Relaxed structures: Fm-3m NaCl(100) on P-4m2 AlGaAs2(001) [zincblende (100)]

2 cells of NaCl(100) on 2 of AlGaAs2(001), with [010] along [110]; the film is strained by +1.8% and +1.8% in the plane and −0.5% along its normal. The learned potential PET-MAD placed the film on the substrate, for up to three pairs of terminations. DFT then relaxed up to 6 Å on each side of the interface, with the rest of the substrate held and the rest of the film rigid, and the same atoms of each slab alone.

The interface (8 Al, 16 As, 14 Cl, 8 Ga and 14 Na atoms), relaxed in r2SCAN+rVV10:
60
Lattice="3.9959 3.9959 0 -3.9959 3.9959 0 0 0 53.76" pbc="T T F"
Ga 0 0 7.111
As -0.003 2.283 7.16
As 0 5.709 7.163
Al -1.999 5.991 8.655
Al 1.997 5.99 8.656
As -2.003 3.994 10.093
As 2.004 3.992 10.092
Ga 0 0 11.506
Ga 0 3.996 11.506
As 0 1.998 12.927
As 0 5.994 12.927
Al -1.998 1.998 14.341
Al 1.998 1.998 14.341
As -1.998 3.996 15.757
As 1.998 3.996 15.757
Ga 0 0 17.177
Ga 0 3.996 17.177
As 0 1.998 18.598
As 0 5.994 18.598
Al -1.998 1.998 20.013
Al 1.998 1.998 20.013
As -1.998 3.996 21.428
As 1.998 3.996 21.428
Ga 0 3.991 22.847
Ga 0 0.004 22.851
As -0.001 2 24.276
As -0.001 5.991 24.258
Al -1.987 5.986 25.691
Al 1.986 5.986 25.691
As -2.279 3.994 27.154
As 2.276 3.993 27.154
Ga -0.001 3.934 27.566
Cl -0.004 2.31 30.008
Na -2.156 4.173 30.136
Na 2.149 4.172 30.137
Cl -0.004 6.024 30.108
Na -0.007 2.236 32.852
Cl -2.046 4.185 32.866
Cl 2.032 4.185 32.867
Na -0.006 6.139 32.852
Cl -0.01 2.197 35.625
Na -2.008 4.195 35.625
Na 1.988 4.195 35.625
Cl -0.01 6.193 35.625
Na -0.01 2.197 38.387
Cl -2.008 4.195 38.387
Cl 1.988 4.195 38.387
Na -0.01 6.193 38.387
Cl -0.01 2.197 41.149
Na -2.008 4.195 41.149
Na 1.988 4.195 41.149
Cl -0.01 6.193 41.149
Na 0.002 2.202 43.931
Cl -2.007 4.193 43.9
Cl 1.989 4.193 43.9
Na 0.002 6.198 43.931
Na -2.005 4.194 46.623
Na 1.991 4.194 46.623
Cl -0.008 2.194 46.725
Cl -0.008 6.19 46.725

The strained slab of Fm-3m NaCl(100) alone (14 Cl and 14 Na atoms), relaxed in r2SCAN+rVV10:
28
Lattice="3.9959 3.9959 0 -3.9959 3.9959 0 0 0 30.24" pbc="T T F"
Cl -0.009 2.223 6.792
Cl -0.011 6.22 6.783
Na -2.005 4.216 6.892
Na 1.988 4.226 6.893
Na -0.003 2.222 9.575
Cl -2.008 4.22 9.604
Cl 1.987 4.223 9.608
Na -0.006 6.225 9.569
Cl -0.017 2.225 12.357
Na -2.015 4.223 12.357
Na 1.981 4.223 12.357
Cl -0.017 6.221 12.357
Na -0.017 2.225 15.119
Cl -2.015 4.223 15.119
Cl 1.981 4.223 15.119
Na -0.017 6.221 15.119
Cl -0.017 2.225 17.881
Na -2.015 4.223 17.881
Na 1.981 4.223 17.881
Cl -0.017 6.221 17.881
Cl -2.014 4.221 20.632
Cl 1.982 4.221 20.632
Na -0.006 2.23 20.663
Na -0.005 6.226 20.663
Na -2.012 4.222 23.355
Na 1.984 4.222 23.355
Cl -0.015 2.222 23.457
Cl -0.015 6.218 23.457
